Relaxed structures from a DFT study of interstitial Ge at the 90° Shockley partial in Ge (Fd-3m)

They can include metastable forms and reference structures, such as a clean host or a free molecule. Learned potentials proposed many of the starting structures, and made any amorphous part.

The defect in the dipole's cell (Ge577, charge -2), relaxed in r2SCAN:
577
Lattice="19.6782 -19.7375 0.0104 21.9969 19.7375 -0.0297 0 0 16.0607" pbc="T T T"
Ge 20.514 -16.855 0.008
Ge 22.794 -16.023 0.009
Ge 22.7 -13.567 0.005
Ge 24.976 -12.706 0.005
Ge 18.036 -10.254 0.002
Ge 24.94 -10.269 0.004
Ge 20.354 -9.443 0.003
Ge 20.378 -6.981 0.008
Ge 27.236 -7.029 -0.003
Ge 29.54 -6.266 0.02
Ge 22.699 -6.161 0.007
Ge 15.734 -6.15 -0.002
Ge 29.586 -3.855 0.019
Ge 15.832 -3.683 0
Ge 22.804 -3.7 0.013
Ge 36.27 -3.73 0.015
Ge 3.828 -2.88 0.016
Ge 18.203 -2.875 0.004
Ge 25.128 -2.866 0.012
Ge 31.805 -2.898 0.043
Ge 18.518 -0.424 0.012
Ge 25.502 -0.418 -0.004
Ge 1.143 0.417 0.033
Ge 20.851 0.417 -0.002
Ge 28.276 2.778 -0.01
Ge 7.68 2.914 -0.007
Ge 21.159 2.869 0.002
Ge 14.363 3.018 0.019
Ge 23.51 3.692 0.001
Ge 16.664 3.767 0.006
Ge 30.676 6.088 -0.011
Ge 16.727 6.203 0.008
Ge 23.628 6.155 -0.001
Ge 19.032 7.011 0
Ge 25.977 6.957 0.003
Ge 25.994 9.431 -0.01
Ge 12.159 9.462 -0.01
Ge 19.048 9.46 0.003
Ge 14.449 10.289 0.029
Ge 21.354 10.284 -0.007
Ge 28.326 10.255 -0.006
Ge 21.312 12.743 -0.008
Ge 28.289 12.733 -0.02
Ge 16.69 13.558 0.006
Ge 23.62 13.562 -0.014
Ge 23.52 16.023 -0.015
Ge 18.863 16.858 -0.006
Ge 3.504 -0.415 0.08
Ge 7.952 0.446 0.069
Ge 14.402 12.734 0.064
Ge 13.919 0.642 0.276
Ge 11.603 0.649 1.307
Ge 32.594 0.436 1.656
Ge 32.14 2.864 1.841
Ge 11.047 3.002 1.843
Ge 12.197 -6.08 1.936
Ge 12.232 -3.576 1.87
Ge 34.409 3.779 1.95
Ge 8.725 7.069 1.939
Ge 17.059 -16.835 2.009
Ge 19.352 -16.01 2.016
Ge 19.245 -13.552 2.011
Ge 26.134 -13.53 1.998
Ge 14.587 -12.694 2.007
Ge 21.545 -12.735 2.011
Ge 21.502 -10.279 2.01
Ge 14.549 -10.225 2.002
Ge 28.382 -10.246 1.985
Ge 23.802 -9.453 2.014
Ge 30.7 -9.489 2.011
Ge 9.842 -9.438 2.013
Ge 16.876 -9.419 2.014
Ge 30.678 -7.07 2.021
Ge 16.892 -6.952 2.019
Ge 23.818 -7.005 2.016
Ge 9.845 -6.93 2.001
Ge 19.23 -6.153 2.018
Ge 26.123 -6.197 2.011
Ge 26.206 -3.752 2.015
Ge 5.032 -3.693 2.027
Ge 19.326 -3.691 2.024
Ge 28.524 -3.003 2.039
Ge 21.668 -2.871 2.015
Ge 35.127 -2.892 2.026
Ge 7.354 -2.83 2.038
Ge 14.676 -2.815 1.987
Ge 21.936 -0.415 2.015
Ge 34.861 -0.435 1.952
Ge 17.485 0.424 2.04
Ge 24.294 0.398 1.977
Ge 39.378 0.435 1.986
Ge 24.665 2.849 1.996
Ge 4.274 2.884 2.011
Ge 17.724 2.881 2.016
Ge 27.067 3.63 1.986
Ge 20.046 3.706 2.011
Ge 6.518 3.766 1.979
Ge 13.277 3.898 1.998
Ge 27.175 6.118 1.991
Ge 20.154 6.165 2.006
Ge 34.265 6.231 1.999
Ge 13.305 6.303 2.011
Ge 15.612 7.042 2.012
Ge 22.477 6.991 2.001
Ge 29.518 9.397 1.986
Ge 15.609 9.472 2.019
Ge 22.506 9.454 2
Ge 17.901 10.293 2.006
Ge 24.831 10.272 1.995
Ge 17.854 12.739 2.004
Ge 24.797 12.741 1.994
Ge 20.144 13.567 1.998
Ge 27.118 13.575 1.991
Ge 20.04 16.021 1.991
Ge 22.324 16.85 1.988
Ge 22.021 19.315 1.995
Ge 32.927 -6.146 2.082
Ge 32.841 -3.679 2.123
Ge 28.834 -0.572 2.053
Ge 15.174 -0.385 2.083
Ge 4.678 0.433 2.087
Ge 29.555 6.888 2.063
Ge 7.09 -0.358 2.195
Ge 30.803 0.34 3.221
Ge 11.742 -0.359 3.608
Ge 11.128 -2.766 3.906
Ge 30.675 2.785 3.887
Ge 9.894 3.854 3.864
Ge 9.881 6.276 3.923
Ge 20.521 -16.852 4.026
Ge 22.799 -16.016 4.028
Ge 22.696 -13.567 4.021
Ge 15.76 -13.547 4.015
Ge 18.074 -12.733 4.022
Ge 24.982 -12.74 4.017
Ge 11.02 -10.299 4.013
Ge 18.033 -10.269 4.019
Ge 24.934 -10.3 4.017
Ge 20.35 -9.458 4.021
Ge 27.225 -9.486 4.004
Ge 13.341 -9.409 3.999
Ge 27.213 -7.065 4.02
Ge 20.37 -6.999 4.022
Ge 13.356 -6.911 3.98
Ge 29.522 -6.342 4.033
Ge 22.684 -6.179 4.023
Ge 8.682 -6.06 4.02
Ge 15.715 -6.119 4.025
Ge 22.774 -3.725 4.021
Ge 36.304 -3.737 4.011
Ge 15.786 -3.641 4.036
Ge 8.668 -3.539 4.018
Ge 3.798 -2.89 4.024
Ge 18.176 -2.859 4.034
Ge 25.09 -2.922 4.02
Ge 25.284 -0.47 4.02
Ge 3.478 -0.425 4.032
Ge 38.276 -0.41 3.993
Ge 27.586 0.296 3.977
Ge 1.151 0.422 4.011
Ge 20.837 0.42 4.046
Ge 35.933 0.435 3.955
Ge 28.13 2.726 4.021
Ge 14.299 2.907 3.981
Ge 21.167 2.872 4.017
Ge 35.552 2.894 3.979
Ge 7.63 3.013 4.013
Ge 16.61 3.713 4.017
Ge 23.519 3.698 4
Ge 37.861 3.726 3.992
Ge 30.694 5.788 4.003
Ge 16.705 6.167 4.015
Ge 23.636 6.165 4.002
Ge 32.948 6.94 3.982
Ge 19.014 6.988 4.011
Ge 25.988 6.965 3.988
Ge 12.169 7.07 4.017
Ge 19.037 9.442 4.007
Ge 26.015 9.448 3.993
Ge 12.158 9.487 4.025
Ge 14.46 10.278 4.02
Ge 21.343 10.271 4.006
Ge 28.356 10.281 3.987
Ge 14.426 12.711 4.033
Ge 21.302 12.73 4.003
Ge 28.34 12.779 3.99
Ge 16.706 13.552 4.011
Ge 23.608 13.551 3.999
Ge 23.499 16.01 3.995
Ge 18.888 16.859 4
Ge 29.508 -3.947 4.061
Ge 18.478 -0.406 4.095
Ge 14.035 0.445 4.064
Ge 31.74 -3.077 4.278
Ge 8.059 0.625 4.298
Ge 31.082 -0.905 5.206
Ge 10.366 0.639 5.344
Ge 28.723 -0.721 5.905
Ge 10.931 2.98 5.871
Ge 29.528 6.921 5.911
Ge 17.049 -16.852 6.035
Ge 19.345 -16.024 6.038
Ge 19.239 -13.565 6.033
Ge 26.13 -13.518 6.039
Ge 14.548 -12.743 6.016
Ge 21.539 -12.748 6.033
Ge 14.525 -10.262 6.002
Ge 21.49 -10.295 6.032
Ge 28.387 -10.269 6.005
Ge 23.789 -9.478 6.027
Ge 30.688 -9.476 6.044
Ge 9.836 -9.445 6.013
Ge 16.858 -9.447 6.022
Ge 16.885 -6.978 6.021
Ge 23.791 -7.038 6.034
Ge 9.841 -6.942 6.025
Ge 19.224 -6.169 6.028
Ge 26.09 -6.249 6.032
Ge 12.188 -6.089 6.003
Ge 26.106 -3.826 6.046
Ge 5.013 -3.717 6.02
Ge 19.328 -3.707 6.03
Ge 12.217 -3.587 5.983
Ge 28.393 -3.104 6.049
Ge 21.67 -2.879 6.031
Ge 35.177 -2.937 6.028
Ge 7.315 -2.827 6.013
Ge 34.913 -0.471 5.966
Ge 21.941 -0.422 6.045
Ge 24.261 0.419 6.029
Ge 39.415 0.425 5.99
Ge 31.993 2.701 6.046
Ge 4.279 2.894 6.024
Ge 17.707 2.875 6.03
Ge 24.634 2.869 6.018
Ge 13.241 3.741 5.999
Ge 20.04 3.7 6.022
Ge 27.013 3.679 5.997
Ge 34.296 3.67 5.986
Ge 6.528 3.786 6.041
Ge 13.276 6.186 6.007
Ge 20.15 6.163 6.019
Ge 27.152 6.153 6.001
Ge 34.215 6.154 5.968
Ge 8.739 7.039 5.959
Ge 15.579 6.999 6.018
Ge 22.477 6.982 6.011
Ge 15.593 9.442 6.025
Ge 22.504 9.445 6.011
Ge 29.505 9.416 5.996
Ge 17.895 10.26 6.013
Ge 24.829 10.257 6.002
Ge 17.86 12.705 6.006
Ge 24.79 12.726 6.002
Ge 20.147 13.556 6.011
Ge 27.109 13.555 5.996
Ge 20.051 16.013 6.005
Ge 22.337 16.848 6.007
Ge 22.079 19.321 6.008
Ge 30.682 -7.06 6.056
Ge 32.996 -6.322 6.101
Ge 14.627 -2.813 6.069
Ge 6.809 -0.389 6.122
Ge 4.507 0.427 6.064
Ge 17.308 0.432 6.105
Ge 32.982 -3.919 6.161
Ge 14.887 -0.346 6.207
Ge 32.658 0.344 6.51
Ge 10.229 -0.391 7.621
Ge 10.846 -2.803 7.914
Ge 27.788 0.333 7.923
Ge 9.896 3.836 7.912
Ge 20.527 -16.855 8.044
Ge 22.804 -16.019 8.043
Ge 15.736 -13.566 8.028
Ge 22.708 -13.562 8.039
Ge 18.056 -12.74 8.037
Ge 24.985 -12.698 8.039
Ge 11.003 -10.305 8.024
Ge 18.02 -10.273 8.036
Ge 24.952 -10.258 8.037
Ge 13.339 -9.458 8.012
Ge 20.341 -9.456 8.038
Ge 27.254 -9.443 8.015
Ge 13.372 -6.968 7.994
Ge 20.363 -6.993 8.042
Ge 27.267 -7.005 8.034
Ge 15.725 -6.16 8.031
Ge 22.684 -6.173 8.042
Ge 8.608 -6.145 8.028
Ge 36.329 -3.799 8.015
Ge 8.523 -3.67 8.024
Ge 15.826 -3.69 8.034
Ge 3.828 -2.884 8.046
Ge 18.196 -2.878 8.039
Ge 25.094 -2.892 8.046
Ge 25.411 -0.438 7.993
Ge 38.342 -0.433 7.997
Ge 20.841 0.419 8.041
Ge 36.023 0.36 7.962
Ge 28.184 2.794 7.97
Ge 35.519 2.812 7.997
Ge 7.681 2.911 8.023
Ge 21.153 2.872 8.036
Ge 14.364 3.017 8.048
Ge 30.612 3.574 7.957
Ge 23.503 3.696 8.03
Ge 37.825 3.704 8.01
Ge 16.665 3.77 8.034
Ge 30.634 6.085 7.963
Ge 16.726 6.208 8.031
Ge 23.623 6.16 8.023
Ge 9.872 6.256 7.968
Ge 32.992 6.923 7.988
Ge 12.171 7.027 8.012
Ge 19.033 7.012 8.028
Ge 25.973 6.96 8.01
Ge 12.165 9.445 8.022
Ge 25.991 9.433 8.017
Ge 19.048 9.461 8.028
Ge 21.355 10.28 8.02
Ge 28.325 10.25 8.004
Ge 21.313 12.737 8.02
Ge 28.287 12.73 8.011
Ge 16.723 13.503 8.019
Ge 23.621 13.557 8.015
Ge 23.521 16.017 8.015
Ge 18.9 16.835 8.017
Ge 29.579 -6.211 8.058
Ge 29.606 -3.769 8.066
Ge 22.772 -3.711 8.05
Ge 3.52 -0.418 8.117
Ge 18.509 -0.424 8.05
Ge 1.168 0.417 8.075
Ge 7.95 0.443 8.101
Ge 14.472 10.221 8.057
Ge 14.451 12.639 8.091
Ge 31.931 -3.016 8.171
Ge 13.919 0.641 8.307
Ge 32.534 -0.683 8.726
Ge 11.603 0.648 9.337
Ge 34.805 -0.64 9.825
Ge 12.229 -3.578 9.902
Ge 11.048 2.999 9.873
Ge 17.057 -16.854 10.034
Ge 19.351 -16.015 10.044
Ge 19.244 -13.557 10.04
Ge 26.135 -13.533 10.03
Ge 14.504 -12.799 10.033
Ge 21.546 -12.734 10.041
Ge 14.5 -10.3 10.029
Ge 21.507 -10.277 10.04
Ge 28.381 -10.257 10.018
Ge 16.838 -9.466 10.044
Ge 30.694 -9.507 10.038
Ge 9.838 -9.44 10.034
Ge 23.809 -9.443 10.044
Ge 30.683 -7.092 10.05
Ge 23.83 -6.992 10.045
Ge 9.84 -6.93 10.03
Ge 26.138 -6.174 10.039
Ge 12.193 -6.083 9.965
Ge 26.222 -3.721 10.044
Ge 35.223 -3.036 10.045
Ge 14.672 -2.816 10.019
Ge 28.728 -0.46 9.999
Ge 24.311 0.404 10.024
Ge 39.389 0.42 10.016
Ge 31.689 2.766 10.038
Ge 4.281 2.882 10.042
Ge 17.723 2.887 10.05
Ge 24.659 2.856 10.029
Ge 34.17 3.518 9.993
Ge 27.059 3.634 10.018
Ge 20.047 3.71 10.049
Ge 6.523 3.763 10.01
Ge 13.278 3.893 10.029
Ge 34.157 6.046 9.995
Ge 27.137 6.118 10.016
Ge 20.153 6.17 10.04
Ge 13.308 6.296 10.043
Ge 29.501 6.914 10.013
Ge 15.619 7.024 10.05
Ge 22.479 6.99 10.034
Ge 8.725 7.061 9.971
Ge 29.506 9.42 10.013
Ge 22.503 9.453 10.034
Ge 17.909 10.281 10.042
Ge 24.829 10.268 10.026
Ge 17.866 12.724 10.044
Ge 24.794 12.738 10.028
Ge 20.153 13.555 10.032
Ge 27.115 13.573 10.022
Ge 20.051 16.005 10.027
Ge 22.331 16.844 10.022
Ge 22.032 19.309 10.028
Ge 16.869 -6.985 10.05
Ge 32.98 -6.322 10.119
Ge 19.212 -6.172 10.051
Ge 5.028 -3.695 10.061
Ge 19.313 -3.703 10.06
Ge 21.657 -2.876 10.056
Ge 28.536 -2.926 10.075
Ge 7.35 -2.83 10.07
Ge 15.172 -0.385 10.117
Ge 21.944 -0.419 10.05
Ge 4.682 0.431 10.125
Ge 17.482 0.429 10.077
Ge 15.622 9.446 10.063
Ge 32.968 -3.912 10.162
Ge 7.092 -0.359 10.23
Ge 31.025 0.363 10.253
Ge 11.74 -0.358 11.639
Ge 11.125 -2.765 11.936
Ge 35.814 0.353 11.9
Ge 9.895 3.85 11.895
Ge 20.53 -16.851 12.048
Ge 15.738 -13.579 12.034
Ge 22.702 -13.562 12.048
Ge 18.057 -12.748 12.043
Ge 24.987 -12.731 12.046
Ge 11.007 -10.301 12.038
Ge 18.027 -10.281 12.045
Ge 24.945 -10.287 12.046
Ge 20.347 -9.459 12.047
Ge 27.235 -9.466 12.031
Ge 13.335 -9.426 12.027
Ge 20.377 -6.996 12.049
Ge 27.231 -7.038 12.046
Ge 13.348 -6.922 12.008
Ge 29.54 -6.303 12.046
Ge 8.68 -6.059 12.05
Ge 8.665 -3.538 12.048
Ge 38.211 -0.429 11.972
Ge 1.146 0.421 12.049
Ge 35.503 2.826 11.978
Ge 14.298 2.907 12.015
Ge 7.631 3.01 12.045
Ge 23.532 3.692 12.048
Ge 37.823 3.689 11.996
Ge 23.634 6.161 12.039
Ge 9.882 6.271 11.954
Ge 33.004 6.928 12.014
Ge 19.015 6.991 12.05
Ge 25.985 6.963 12.033
Ge 12.169 7.062 12.046
Ge 26.009 9.446 12.03
Ge 21.343 10.271 12.045
Ge 28.347 10.285 12.022
Ge 21.3 12.73 12.045
Ge 28.336 12.783 12.022
Ge 23.606 13.549 12.035
Ge 23.496 16.008 12.033
Ge 18.897 16.85 12.033
Ge 22.806 -16.012 12.053
Ge 22.695 -6.164 12.05
Ge 15.709 -6.129 12.055
Ge 29.565 -3.896 12.064
Ge 36.327 -3.771 12.085
Ge 22.8 -3.706 12.051
Ge 15.781 -3.647 12.067
Ge 31.81 -3.02 12.137
Ge 3.794 -2.889 12.058
Ge 18.172 -2.862 12.067
Ge 25.122 -2.879 12.051
Ge 3.474 -0.426 12.067
Ge 18.486 -0.407 12.126
Ge 25.381 -0.423 12.054
Ge 27.726 0.345 12.07
Ge 14.032 0.446 12.096
Ge 20.854 0.418 12.085
Ge 28.177 2.794 12.059
Ge 21.175 2.872 12.053
Ge 30.612 3.591 12.083
Ge 16.61 3.713 12.055
Ge 30.647 6.089 12.059
Ge 16.706 6.166 12.06
Ge 19.036 9.445 12.052
Ge 12.16 9.477 12.053
Ge 14.472 10.237 12.073
Ge 14.448 12.656 12.107
Ge 16.715 13.525 12.062
Ge 8.06 0.623 12.331
Ge 31.272 -0.645 12.451
Ge 10.366 0.639 13.377
Ge 29.07 -0.638 13.902
Ge 10.931 2.98 13.904
Ge 17.053 -16.851 14.034
Ge 19.349 -16.022 14.049
Ge 14.568 -12.728 14.04
Ge 14.535 -10.251 14.032
Ge 28.387 -10.266 14.032
Ge 16.867 -9.439 14.049
Ge 16.893 -6.971 14.049
Ge 12.189 -6.086 14.032
Ge 12.216 -3.585 14.011
Ge 7.314 -2.827 14.045
Ge 34.905 -0.448 14.004
Ge 39.348 0.417 13.998
Ge 32.019 2.799 14.014
Ge 13.24 3.743 14.032
Ge 34.331 3.692 14.005
Ge 13.275 6.188 14.041
Ge 34.246 6.163 14.02
Ge 8.738 7.041 13.986
Ge 22.48 6.98 14.05
Ge 22.504 9.444 14.047
Ge 29.503 9.446 14.039
Ge 24.829 10.257 14.041
Ge 24.79 12.726 14.037
Ge 27.107 13.558 14.03
Ge 22.328 16.852 14.044
Ge 22.035 19.321 14.027
Ge 19.241 -13.561 14.054
Ge 26.13 -13.517 14.068
Ge 21.543 -12.739 14.056
Ge 21.502 -10.281 14.057
Ge 23.804 -9.454 14.052
Ge 30.688 -9.472 14.063
Ge 9.842 -9.44 14.051
Ge 30.672 -7.056 14.073
Ge 23.821 -7.003 14.058
Ge 9.842 -6.937 14.052
Ge 32.964 -6.253 14.102
Ge 19.233 -6.163 14.055
Ge 26.123 -6.188 14.053
Ge 32.91 -3.833 14.144
Ge 5.012 -3.714 14.051
Ge 19.341 -3.701 14.057
Ge 26.191 -3.744 14.063
Ge 28.505 -3.014 14.063
Ge 21.687 -2.873 14.062
Ge 35.137 -2.916 14.059
Ge 14.626 -2.812 14.098
Ge 21.986 -0.42 14.074
Ge 4.506 0.428 14.095
Ge 17.31 0.43 14.134
Ge 24.325 0.408 14.08
Ge 32.627 0.388 14.094
Ge 4.278 2.895 14.054
Ge 17.709 2.873 14.063
Ge 24.666 2.861 14.064
Ge 20.041 3.699 14.054
Ge 27.059 3.655 14.076
Ge 6.527 3.787 14.071
Ge 27.136 6.133 14.053
Ge 20.152 6.162 14.054
Ge 15.579 7 14.066
Ge 29.49 6.956 14.057
Ge 15.591 9.443 14.087
Ge 17.891 10.267 14.062
Ge 17.851 12.716 14.07
Ge 20.139 13.564 14.052
Ge 20.04 16.023 14.053
Ge 6.808 -0.388 14.155
Ge 14.887 -0.345 14.236
Ge 10.23 -0.391 15.652
Ge 10.848 -2.803 15.944
Ge 31.298 -0.495 15.896
Ge 9.896 3.841 15.943
Ge 27.237 -9.458 16.04
Ge 13.355 -9.438 16.043
Ge 13.38 -6.954 16.021
Ge 38.292 -0.41 16.035
Ge 27.954 0.299 15.97
Ge 35.974 0.43 16.016
Ge 35.585 2.895 16.009
Ge 30.715 3.584 16.001
Ge 37.882 3.736 16.015
Ge 9.873 6.263 15.997
Ge 12.171 7.041 16.041
Ge 33.029 6.956 16.033
Ge 15.763 -13.534 16.056
Ge 18.077 -12.721 16.062
Ge 11.017 -10.282 16.06
Ge 8.611 -6.146 16.06
Ge 8.525 -3.67 16.053
